Relaxed point defects in Sb2SiTe4 (R-3m)

Each is one defect in a periodic cell, named by the atoms that it adds and removes. Nearby atoms may have rearranged, and its site needn't be the most stable one. Unless it was free, the lattice is the bulk crystal's, which may come from another functional.

One interstitial Sb atom (Sb15Si7Te28, charge -2, atomic moments summing to 0.4 μB), loosely relaxed in r2SCAN+rVV10:
50
Lattice="-10.5496 3.6545 0 -2.1099 10.9635 0 0 -4.8727 -13.7572" pbc="T T T"
Si -0.082 -4.829 -13.728
Si -6.335 6.117 -13.739
Te -4.276 0.115 -12.31
Te -8.475 0.013 -12.174
Te -10.569 3.639 -12.231
Te -2.079 3.605 -12.197
Te -6.352 3.771 -12.177
Te -8.438 7.328 -12.234
Te -4.232 7.343 -12.154
Sb -2.114 1.124 -10.172
Sb -6.366 1.373 -10.213
Sb -4.093 4.89 -10.198
Sb -10.543 8.61 -10.232
Sb -6.336 8.682 -10.156
Sb -10.491 1.273 -10.117
Sb -8.532 5.066 -10.056
Te -4.135 2.289 -8.477
Te -8.402 2.541 -8.351
Te -10.741 6.064 -8.403
Te -1.968 6.141 -8.436
Te -8.466 9.918 -8.446
Te -2.116 -1.25 -8.327
Sb -7.328 6.922 -8.169
Te -5.42 5.061 -7.677
Te -10.61 3.679 -5.493
Te -4.327 0.002 -5.424
Te -2.215 3.678 -5.406
Te -4.241 7.359 -5.4
Te -10.613 10.965 -5.386
Te -6.502 3.488 -5.197
Te -8.601 7.335 -5.24
Sb -2.172 1.224 -3.726
Sb -2.173 8.59 -3.672
Sb -4.295 4.866 -3.578
Sb -10.665 8.57 -3.561
Sb -6.352 8.574 -3.631
Sb -6.437 1.163 -3.492
Sb -8.55 4.85 -3.515
Te -8.47 2.416 -1.57
Te -4.235 2.469 -1.625
Te -10.637 6.107 -1.601
Te -6.412 6.127 -1.631
Te -2.211 6.136 -1.601
Te -8.484 9.677 -1.551
Te -4.244 9.811 -1.612
Si -6.345 3.677 -0.067
Si -2.149 3.75 -0.022
Si -8.546 7.367 -0.02
Si -4.314 7.35 -0.042
Si -10.553 10.995 -0.002
